Relaxed structures from a DFT study of SiHI2 adsorbed on Si-terminated ZrSi2(021) (axes c < a < b)

They can include metastable forms and reference structures, such as a clean host or a free molecule. Learned potentials proposed many of the starting structures, and made any amorphous part.

A slab (HI2Si37Zr18), relaxed in rev-vdW-DF2 with the first 30 atoms held:
58
Lattice="9.9472 0 0 -3.7619 9.2084 0 0 0 25" pbc="T T F"
Si 2.498 0.55 6
Si 4.559 3.619 6
Si 6.621 6.689 6
Si 7.399 1.712 6.352
Si -0.487 4.781 6.352
Si 1.575 7.851 6.352
Zr 9.669 0.187 7.045
Zr 1.783 3.256 7.045
Zr 3.845 6.326 7.045
Zr 4.782 1.242 7.301
Zr 6.844 4.311 7.301
Zr -1.041 7.381 7.301
Si -0.833 2.787 7.994
Si 1.229 5.856 7.994
Si 3.291 8.926 7.994
Si 2.007 0.879 8.345
Si 4.068 3.949 8.345
Si 6.13 7.018 8.345
Si 5.917 2.707 9.291
Si -1.969 5.777 9.291
Si 0.093 8.846 9.291
Si 8.756 0.8 9.642
Si 0.871 3.869 9.642
Si 2.932 6.939 9.642
Zr 3.141 2.345 10.335
Zr 5.202 5.414 10.335
Zr -2.683 8.484 10.335
Zr 6.14 0.33 10.591
Zr 8.202 3.4 10.591
Zr 0.316 6.469 10.591
Si 0.509 1.878 11.274
Si 2.567 4.957 11.278
Si 4.639 8.027 11.274
Si 5.427 3.036 11.644
Si -2.478 6.128 11.66
Si -0.425 9.184 11.66
Si 7.244 1.817 12.591
Si -0.645 4.893 12.585
Si 1.411 7.955 12.585
Si 2.245 2.918 13.025
Si 4.333 6.027 13.027
Si -3.568 9.078 12.964
Zr 4.578 1.361 13.626
Zr 6.657 4.456 13.627
Zr -1.263 7.53 13.648
Zr -0.388 2.485 13.866
Zr 1.65 5.574 13.86
Zr 3.738 8.628 13.864
Si 4.001 3.993 14.396
Si 1.806 0.95 14.509
Si 5.988 7.179 14.512
Si 7.028 1.961 14.93
Si -0.872 5.019 14.922
Si 1.211 8.119 14.923
H 1.737 5.526 16.016
Si 2.992 4.67 16.37
I 2.021 2.901 17.793
I 4.273 6.221 17.802

A slab (HI2Si37Zr18), relaxed in rev-vdW-DF2 with the first 30 atoms held:
58
Lattice="9.9472 0 0 -3.7619 9.2084 0 0 0 25" pbc="T T F"
Si 2.498 0.55 6
Si 4.559 3.619 6
Si 6.621 6.689 6
Si 7.399 1.712 6.352
Si -0.487 4.781 6.352
Si 1.575 7.851 6.352
Zr 9.669 0.187 7.045
Zr 1.783 3.256 7.045
Zr 3.845 6.326 7.045
Zr 4.782 1.242 7.301
Zr 6.844 4.311 7.301
Zr -1.041 7.381 7.301
Si -0.833 2.787 7.994
Si 1.229 5.856 7.994
Si 3.291 8.926 7.994
Si 2.007 0.879 8.345
Si 4.068 3.949 8.345
Si 6.13 7.018 8.345
Si 5.917 2.707 9.291
Si -1.969 5.777 9.291
Si 0.093 8.846 9.291
Si 8.756 0.8 9.642
Si 0.871 3.869 9.642
Si 2.932 6.939 9.642
Zr 3.141 2.345 10.335
Zr 5.202 5.414 10.335
Zr -2.683 8.484 10.335
Zr 6.14 0.33 10.591
Zr 8.202 3.4 10.591
Zr 0.316 6.469 10.591
Si 0.501 1.877 11.281
Si 2.571 4.965 11.261
Si 4.628 8.021 11.27
Si 5.45 3.033 11.639
Si -2.473 6.109 11.652
Si -0.41 9.174 11.66
Si 7.279 1.817 12.592
Si -0.637 4.873 12.579
Si 1.424 7.948 12.581
Si 2.258 2.975 12.964
Si 4.345 6.041 13.039
Si -3.614 9.019 12.996
Zr 4.617 1.359 13.617
Zr 6.66 4.456 13.643
Zr -1.258 7.496 13.64
Zr 1.651 5.575 13.832
Zr -0.344 2.494 13.881
Zr 3.732 8.628 13.864
Si 1.944 0.896 14.242
Si 3.996 3.958 14.389
Si 5.958 7.146 14.581
Si 7.053 1.965 14.934
Si -0.893 5.045 14.908
Si 1.215 8.101 14.925
H 1.617 5.391 15.991
Si 2.694 4.296 16.257
I 0.998 2.41 16.844
I 3.724 5.052 18.358

A slab (HI2Si37Zr18), relaxed in rev-vdW-DF2 with the first 30 atoms held:
58
Lattice="9.9472 0 0 -3.7619 9.2084 0 0 0 25" pbc="T T F"
Si 2.498 0.55 6
Si 4.559 3.619 6
Si 6.621 6.689 6
Si 7.399 1.712 6.352
Si -0.487 4.781 6.352
Si 1.575 7.851 6.352
Zr 9.669 0.187 7.045
Zr 1.783 3.256 7.045
Zr 3.845 6.326 7.045
Zr 4.782 1.242 7.301
Zr 6.844 4.311 7.301
Zr -1.041 7.381 7.301
Si -0.833 2.787 7.994
Si 1.229 5.856 7.994
Si 3.291 8.926 7.994
Si 2.007 0.879 8.345
Si 4.068 3.949 8.345
Si 6.13 7.018 8.345
Si 5.917 2.707 9.291
Si -1.969 5.777 9.291
Si 0.093 8.846 9.291
Si 8.756 0.8 9.642
Si 0.871 3.869 9.642
Si 2.932 6.939 9.642
Zr 3.141 2.345 10.335
Zr 5.202 5.414 10.335
Zr -2.683 8.484 10.335
Zr 6.14 0.33 10.591
Zr 8.202 3.4 10.591
Zr 0.316 6.469 10.591
Si 0.514 1.9 11.26
Si 2.571 4.949 11.267
Si 4.629 8.026 11.293
Si -0.408 9.198 11.65
Si 5.403 3.061 11.677
Si -2.474 6.094 11.652
Si 7.225 1.822 12.59
Si -0.653 4.887 12.585
Si 1.421 7.963 12.575
Si 2.239 2.917 12.973
Si 4.289 5.957 13.044
Si -3.543 9.143 12.973
Zr -1.228 7.528 13.597
Zr 4.557 1.386 13.653
Zr 6.634 4.432 13.716
Zr -0.397 2.493 13.869
Zr 1.669 5.553 13.854
Zr 3.718 8.63 13.868
Si 6.06 7.149 14.271
Si 1.833 1.013 14.541
Si 3.812 3.99 14.537
Si 7.033 1.933 14.927
Si -0.836 5.048 14.923
Si 1.186 8.09 14.905
Si 6.059 7.277 16.565
I 6.171 4.778 17.055
H -2.765 7.876 17.348
I 3.971 8.27 17.511

A slab (HI2Si37Zr18), relaxed in rev-vdW-DF2 with the first 30 atoms held:
58
Lattice="9.9472 0 0 -3.7619 9.2084 0 0 0 25" pbc="T T F"
Si 2.498 0.55 6
Si 4.559 3.619 6
Si 6.621 6.689 6
Si 7.399 1.712 6.352
Si -0.487 4.781 6.352
Si 1.575 7.851 6.352
Zr 9.669 0.187 7.045
Zr 1.783 3.256 7.045
Zr 3.845 6.326 7.045
Zr 4.782 1.242 7.301
Zr 6.844 4.311 7.301
Zr -1.041 7.381 7.301
Si -0.833 2.787 7.994
Si 1.229 5.856 7.994
Si 3.291 8.926 7.994
Si 2.007 0.879 8.345
Si 4.068 3.949 8.345
Si 6.13 7.018 8.345
Si 5.917 2.707 9.291
Si -1.969 5.777 9.291
Si 0.093 8.846 9.291
Si 8.756 0.8 9.642
Si 0.871 3.869 9.642
Si 2.932 6.939 9.642
Zr 3.141 2.345 10.335
Zr 5.202 5.414 10.335
Zr -2.683 8.484 10.335
Zr 6.14 0.33 10.591
Zr 8.202 3.4 10.591
Zr 0.316 6.469 10.591
Si 0.517 1.893 11.269
Si 2.555 4.951 11.256
Si 4.62 8.025 11.256
Si 5.411 3.031 11.65
Si -2.454 6.102 11.657
Si -0.394 9.176 11.655
Si 7.247 1.798 12.573
Si -0.645 4.888 12.589
Si 1.426 7.966 12.606
Si -3.558 9.141 12.947
Si 2.3 3.035 12.953
Si 4.247 5.92 12.982
Zr 6.63 4.401 13.627
Zr 4.58 1.397 13.651
Zr -1.219 7.497 13.699
Zr -0.399 2.497 13.811
Zr 3.778 8.626 13.829
Zr 1.666 5.561 13.869
Si 6.059 7.01 14.127
Si 1.863 1.035 14.421
Si 3.88 4.046 14.579
Si 7.051 1.951 14.912
Si -0.849 4.984 14.938
Si 1.257 8.107 14.958
H -1.486 7.321 15.803
Si -2.093 8.752 16.145
I 5.222 7.913 16.584
I -1.148 9.044 18.408
